Relaxed structures: Pm-3m CsPbCl3(100) on Fd-3m Ge(100)

1 cell of CsPbCl3(100) on 2 of Ge(100), with [001] along [001]; the film is strained by +0.6% and +0.6% in the plane and +0.0% along its normal. The learned potential PET-MAD placed the film on the substrate, for up to three pairs of terminations. DFT then relaxed up to 6 Å on each side of the interface, with the rest of the substrate held and the rest of the film rigid, and the same atoms of each slab alone.

The interface (12 Cl, 4 Cs, 32 Ge, 4 H and 4 Pb atoms), relaxed in r2SCAN+rVV10:
56
Lattice="4.0008 4.0008 0 -4.0008 4.0008 0 0 0 57.6" pbc="T T F"
H -1.188 2.007 6.883
H 1.194 2.016 6.878
H -1.188 6.008 6.883
H 1.194 6.016 6.878
Ge 0.005 2.009 7.822
Ge 0.005 6.01 7.822
Ge 0.003 0.008 9.2
Ge 0.003 4.009 9.2
Ge -1.997 4.005 10.609
Ge 2.004 4.005 10.609
Ge -2 2.005 12.03
Ge 2.001 2.005 12.03
Ge 0 2 13.447
Ge 0 6.001 13.447
Ge 0 0 14.861
Ge 0 4.001 14.861
Ge -2 4.001 16.276
Ge 2 4.001 16.276
Ge -2 2 17.69
Ge 2 2 17.69
Ge 0 2 19.105
Ge 0 6.001 19.105
Ge 0 0 20.519
Ge 0 4.001 20.519
Ge -2 4.001 21.933
Ge 2 4.001 21.933
Ge -2 2 23.348
Ge 2 2 23.348
Ge -0.001 2.002 24.706
Ge 0 6 24.82
Ge 0.023 0.081 26.18
Ge -0.007 3.916 26.191
Ge 2.003 4.08 27.593
Ge -2.019 3.855 27.673
Ge -1.107 5.989 28.604
Ge 1.38 5.909 29.171
Cl 2.297 2.382 31.066
Cs -0.82 3.216 31.859
Pb 3.043 3.049 33.842
Cl 1.123 5.134 34.159
Cl 1.084 1.102 34.284
Cs -0.942 3.072 36.64
Cl 3.059 3.072 36.64
Cl 1.058 1.071 39.453
Pb 3.059 3.072 39.453
Cl 1.058 5.072 39.453
Cs -0.942 3.072 42.266
Cl 3.059 3.072 42.266
Cl 1.058 1.071 45.079
Pb 3.059 3.072 45.079
Cl 1.058 5.072 45.079
Cs -0.941 3.061 47.917
Cl 3.06 3.063 47.947
Cl 1.056 1.071 50.233
Cl 1.054 5.059 50.236
Pb 3.053 3.068 50.614

The strained slab of Pm-3m CsPbCl3(100) alone (12 Cl, 4 Cs and 4 Pb atoms), relaxed in r2SCAN+rVV10:
20
Lattice="4.0008 4.0008 0 -4.0008 4.0008 0 0 0 33.6" pbc="T T F"
Cl 2.865 2.91 6.989
Cs -0.873 3.166 7.557
Pb 3.022 3.064 9.75
Cl 1.079 5.12 9.837
Cl 1.029 1.07 9.874
Cs -1 3.038 12.655
Cl 3.001 3.038 12.655
Cl 1.001 1.038 15.468
Pb 3.001 3.038 15.468
Cl 1.001 5.039 15.468
Cs -1 3.038 18.28
Cl 3.001 3.038 18.28
Cl 1.001 1.038 21.093
Pb 3.001 3.038 21.093
Cl 1.001 5.039 21.093
Cs -0.999 3.027 23.931
Cl 3.002 3.03 23.962
Cl 0.999 1.038 26.247
Cl 0.997 5.025 26.25
Pb 2.995 3.035 26.629

The interface (12 Cl, 4 Cs, 32 Ge, 4 H and 4 Pb atoms), relaxed in r2SCAN+rVV10:
56
Lattice="4.0008 4.0008 0 -4.0008 4.0008 0 0 0 57.6" pbc="T T F"
H -1.188 2.007 6.717
H 1.194 2.016 6.711
H -1.188 6.008 6.717
H 1.194 6.016 6.711
Ge 0.005 2.009 7.656
Ge 0.005 6.01 7.656
Ge 0.003 0.008 9.033
Ge 0.003 4.009 9.033
Ge -1.997 4.005 10.442
Ge 2.004 4.005 10.442
Ge -2 2.005 11.863
Ge 2.001 2.005 11.863
Ge 0 2 13.28
Ge 0 6.001 13.28
Ge 0 0 14.694
Ge 0 4.001 14.694
Ge -2 4.001 16.109
Ge 2 4.001 16.109
Ge -2 2 17.523
Ge 2 2 17.523
Ge 0 2 18.938
Ge 0 6.001 18.938
Ge 0 0 20.352
Ge 0 4.001 20.352
Ge -2 4.001 21.767
Ge 2 4.001 21.767
Ge -2 2 23.181
Ge 2 2 23.181
Ge -0.006 5.999 24.545
Ge 0.006 1.998 24.649
Ge 0.039 4.074 26.025
Ge 0.04 7.923 26.027
Ge 2.009 3.884 27.493
Ge -1.988 4.094 27.492
Ge -1.014 1.987 28.292
Ge 1.459 1.987 29.104
Pb 1.753 5.987 31.149
Cl 3.83 3.904 31.567
Cl -0.173 4.071 31.567
Cl 1.95 5.986 33.829
Cs 1.792 1.987 33.855
Cl -0.144 3.987 36.661
Cl 3.856 3.987 36.661
Pb 1.856 5.987 36.661
Cs 1.856 1.986 39.473
Cl 1.856 5.987 39.473
Cl -0.144 3.987 42.286
Cl 3.856 3.987 42.286
Pb 1.856 5.987 42.286
Cs 1.856 1.986 45.099
Cl 1.856 5.987 45.099
Cl -0.151 3.997 47.893
Cl 3.845 3.985 47.889
Pb 1.849 5.996 48.024
Cs 1.856 1.991 50.234
Cl 1.831 5.987 50.784

The strained slab of Pm-3m CsPbCl3(100) alone (12 Cl, 4 Cs and 4 Pb atoms), relaxed in r2SCAN+rVV10:
20
Lattice="4.0008 4.0008 0 -4.0008 4.0008 0 0 0 33.6" pbc="T T F"
Pb 1.876 5.978 6.998
Cl -0.12 3.983 7.357
Cl 3.879 3.973 7.355
Cs 1.875 1.975 9.66
Cl 1.888 5.981 9.652
Cl -0.12 3.989 12.508
Cl 3.88 3.989 12.508
Pb 1.88 5.989 12.508
Cs 1.88 1.988 15.321
Cl 1.88 5.989 15.321
Cl -0.12 3.989 18.134
Cl 3.88 3.989 18.134
Pb 1.88 5.989 18.134
Cs 1.88 1.988 20.946
Cl 1.88 5.989 20.946
Cl -0.127 3.998 23.74
Cl 3.869 3.986 23.737
Pb 1.873 5.998 23.872
Cs 1.88 1.993 26.082
Cl 1.855 5.989 26.632
